Relaxed surfaces of Ca2AuIn8 (P4/mmm)

Miller indices refer to the conventional cell with roughly a = 4.9 Å, c = 12.1 Å. A slab's termination, or an adsorbate's site, needn't be the most stable one. Unless it was free, the lattice is the bulk crystal's, which may come from another functional.

A (113) slab with N added as an adsorbate (3 Au, 6 Ca, 24 In and 1 N atoms), relaxed in RPBE with the first 18 atoms held:
34
Lattice="6.9461 0 0 3.473 16.2835 0 0 0 20.9434" pbc="T T F"
In 1.658 0 6.302
In 5.28 0.004 6.295
Ca 6.947 2.918 6.429
In 1.889 5.828 6.415
In 5.043 5.82 6.423
In 3.474 2.84 6.471
Ca 3.476 8.903 6.501
In 6.95 9.016 6.483
In 5.196 11.892 6.608
In 8.704 11.9 6.604
Au 6.945 14.163 6.873
In 6.948 0.686 9.191
In 1.737 3.697 9.222
In 5.21 3.697 9.222
Au 3.473 11.839 9.222
In 5.228 14.078 9.174
In 8.672 14.085 9.169
Ca 3.475 0.725 9.328
Ca 6.938 6.709 9.126
In 5.253 9.619 9.242
In 8.654 9.612 9.232
In 3.481 6.737 9.267
N 5.467 13.885 11.48
Au 6.982 9.591 11.587
In 5.129 11.716 11.828
In 8.893 11.654 11.924
In 5.325 1.73 11.968
In 1.523 1.907 11.977
Ca 3.495 4.65 12.015
In 6.998 4.74 12.006
Ca 3.627 15.014 12.006
In 7.395 14.609 12.114
In 1.854 7.531 12.164
In 5.19 7.488 12.188

A (113) slab (3 Au, 6 Ca and 24 In atoms), relaxed in RPBE with the first 18 atoms held:
33
Lattice="6.9461 0 0 3.473 16.2835 0 0 0 20.9434" pbc="T T F"
In 1.658 0 6.302
In 5.28 0.004 6.295
Ca 6.947 2.918 6.429
In 1.889 5.828 6.415
In 5.043 5.82 6.423
In 3.474 2.84 6.471
Ca 3.476 8.903 6.501
In 6.95 9.016 6.483
In 5.196 11.892 6.608
In 8.704 11.9 6.604
Au 6.945 14.163 6.873
In 6.948 0.686 9.191
In 1.737 3.697 9.222
In 5.21 3.697 9.222
Au 3.473 11.839 9.222
In 5.228 14.078 9.174
In 8.672 14.085 9.169
Ca 3.475 0.725 9.328
Ca 6.937 6.676 9.119
In 3.492 6.695 9.259
In 5.212 9.597 9.265
In 8.675 9.59 9.263
Au 6.95 9.522 11.547
In 5.196 11.785 11.838
In 8.667 11.83 11.786
Ca 3.492 14.783 11.947
In 5.36 1.546 12.03
In 1.561 1.592 12.031
Ca 3.489 4.481 12.019
In 6.963 4.527 11.952
In 6.961 14.705 11.961
In 1.787 7.38 12.157
In 5.145 7.407 12.151

A (113) slab (4 Au, 8 Ca and 32 In atoms), relaxed in r2SCAN:
44
Lattice="6.749 0 0 3.3745 15.8258 0 0 0 23.3651" pbc="T T F"
In 4.939 15.702 7.462
In 8.562 15.703 7.461
In 3.378 2.67 7.563
Ca 6.751 2.734 7.641
In 1.847 5.498 7.668
In 4.902 5.495 7.667
Ca 3.375 8.571 7.773
In 6.751 8.99 7.849
In 4.943 11.564 7.947
In 8.559 11.565 7.947
Au 6.751 13.693 8.124
Ca 6.75 6.487 10.209
Ca 3.374 0.717 10.254
In 1.744 3.63 10.319
In 5.009 3.63 10.319
In 5 13.801 10.3
In 8.496 13.8 10.302
In 6.746 0.728 10.365
In 3.376 6.53 10.457
In 5.067 9.345 10.499
In 8.431 9.346 10.5
Au 3.376 11.565 10.571
Au 6.748 9.293 12.794
In 5.057 11.514 12.866
In 8.441 11.512 12.865
In 6.748 14.329 12.908
In 1.74 1.402 13.046
In 5.005 1.402 13.047
In 6.752 4.305 13
Ca 3.375 4.315 13.111
In 1.627 7.059 13.063
In 5.123 7.057 13.066
Ca 3.374 14.371 13.156
Au 3.373 7.166 15.241
In 5.181 9.294 15.418
In 8.313 9.293 15.418
In 3.373 11.869 15.517
Ca 6.749 12.287 15.593
Ca 6.747 2.298 15.725
In 5.221 15.363 15.698
In 8.277 15.361 15.697
In 3.371 2.362 15.802
In 1.561 5.156 15.904
In 5.184 5.156 15.903

A (112) slab (8 Au, 16 Ca and 64 In atoms), relaxed in r2SCAN:
88
Lattice="13.498 0 0 0 13.9112 0 0 0 26.8231" pbc="T T F"
In 2.07 11.741 8.08
In 11.428 11.741 8.08
In 5.152 11.695 8.307
In 8.346 11.695 8.307
Au 0 13.483 8.289
In 0 9.379 8.415
Ca 3.373 8.822 8.511
Ca 10.125 8.822 8.511
In 6.749 9.026 8.579
In 1.855 5.888 8.886
In 11.643 5.888 8.886
In 4.998 5.984 8.912
In 8.5 5.984 8.912
Ca 0 3.107 9.148
In 3.437 3.239 9.308
Ca 6.749 3.23 9.299
In 10.061 3.239 9.308
In 5.181 0.469 9.69
In 8.317 0.469 9.69
In 1.948 0.615 9.798
In 11.55 0.615 9.798
Au 3.477 12.365 10.761
Au 10.021 12.365 10.761
In 1.675 10.199 11.019
In 11.823 10.199 11.019
In 5.101 10.105 11.129
In 8.397 10.105 11.129
Ca 0 7.324 11.256
Ca 6.749 7.253 11.505
In 3.368 7.383 11.476
In 10.13 7.383 11.476
In 1.687 4.468 11.794
In 5.021 4.476 11.839
In 8.477 4.476 11.839
In 11.811 4.468 11.794
In 0 1.661 12.242
In 6.749 1.689 12.381
Ca 3.413 1.676 12.454
Ca 10.085 1.676 12.454
In 1.669 12.869 12.803
In 11.829 12.869 12.803
In 5.143 12.853 12.916
In 8.355 12.853 12.916
Au 0 10.672 13.343
Au 6.749 10.602 13.48
In 1.606 8.421 13.908
In 11.892 8.421 13.908
In 5.08 8.405 14.02
In 8.418 8.405 14.02
In 0 5.674 14.442
Ca 3.336 5.686 14.369
Ca 10.162 5.686 14.369
In 6.749 5.702 14.581
In 1.728 2.886 14.984
In 5.062 2.895 15.029
In 8.436 2.895 15.029
In 11.77 2.886 14.984
Ca 0 0.109 15.318
In 3.381 13.891 15.347
In 10.117 13.891 15.347
Ca 6.749 0.038 15.567
In 1.648 11.169 15.694
In 11.85 11.169 15.694
In 5.074 11.074 15.804
In 8.424 11.074 15.804
Au 3.272 8.909 16.062
Au 10.226 8.909 16.062
In 4.801 6.747 17.025
In 8.697 6.747 17.025
In 1.568 6.893 17.133
In 11.93 6.893 17.133
Ca 0 4.133 17.524
In 3.312 4.123 17.515
In 10.186 4.123 17.515
Ca 6.749 4.255 17.675
In 1.751 1.379 17.911
In 11.747 1.379 17.911
In 4.894 1.475 17.937
In 8.604 1.475 17.937
In 0 12.248 18.244
Ca 3.376 12.452 18.312
Ca 10.122 12.452 18.312
In 6.749 11.894 18.408
Au 6.749 7.791 18.534
In 1.597 9.579 18.516
In 11.901 9.579 18.516
In 4.679 9.533 18.743
In 8.819 9.533 18.743

A (100) slab (3 Au, 6 Ca and 24 In atoms), relaxed in r2SCAN with the first 11 atoms held:
33
Lattice="4.7723 0 0 0 12.1643 0 0 0 26.9507" pbc="T T F"
In 0 1.587 12.282
In 2.386 3.732 12.282
In 0 6.082 12.282
In 2.386 8.432 12.282
In 0 10.578 12.282
Au 0 0 14.668
In 2.386 1.587 14.668
Ca 0 3.806 14.668
In 2.386 6.082 14.668
Ca 0 8.358 14.668
In 2.386 10.578 14.668
In 0 1.523 7.35
In 0 10.642 7.35
In 2.386 3.857 7.518
In 0 6.082 7.503
In 2.386 8.308 7.518
In 2.386 1.56 9.778
In 2.386 10.605 9.778
Ca 0 3.763 9.924
Ca 0 8.401 9.924
Au 0 0 9.954
In 2.386 6.082 9.966
In 0 1.614 17.054
In 2.386 3.747 17.086
In 0 6.082 17.076
In 2.386 8.417 17.086
In 0 10.55 17.054
In 2.386 6.082 19.225
Au 0 0 19.288
Ca 0 3.747 19.499
Ca 0 8.417 19.499
In 2.386 1.522 19.607
In 2.386 10.642 19.607

A (001) slab (1 Au, 2 Ca and 8 In atoms), relaxed in r2SCAN with the first 3 atoms held:
11
Lattice="4.7723 0 0 0 4.7723 0 0 0 24.9086" pbc="T T F"
Au 0 0 11.316
In 2.386 0 12.903
In 0 2.386 12.903
Ca 0 0 7.498
In 2.386 2.386 7.734
In 2.386 0 9.756
In 0 2.386 9.756
Ca 0 0 15.12
In 2.386 2.386 15.062
In 2.386 0 17.491
In 0 2.386 17.491
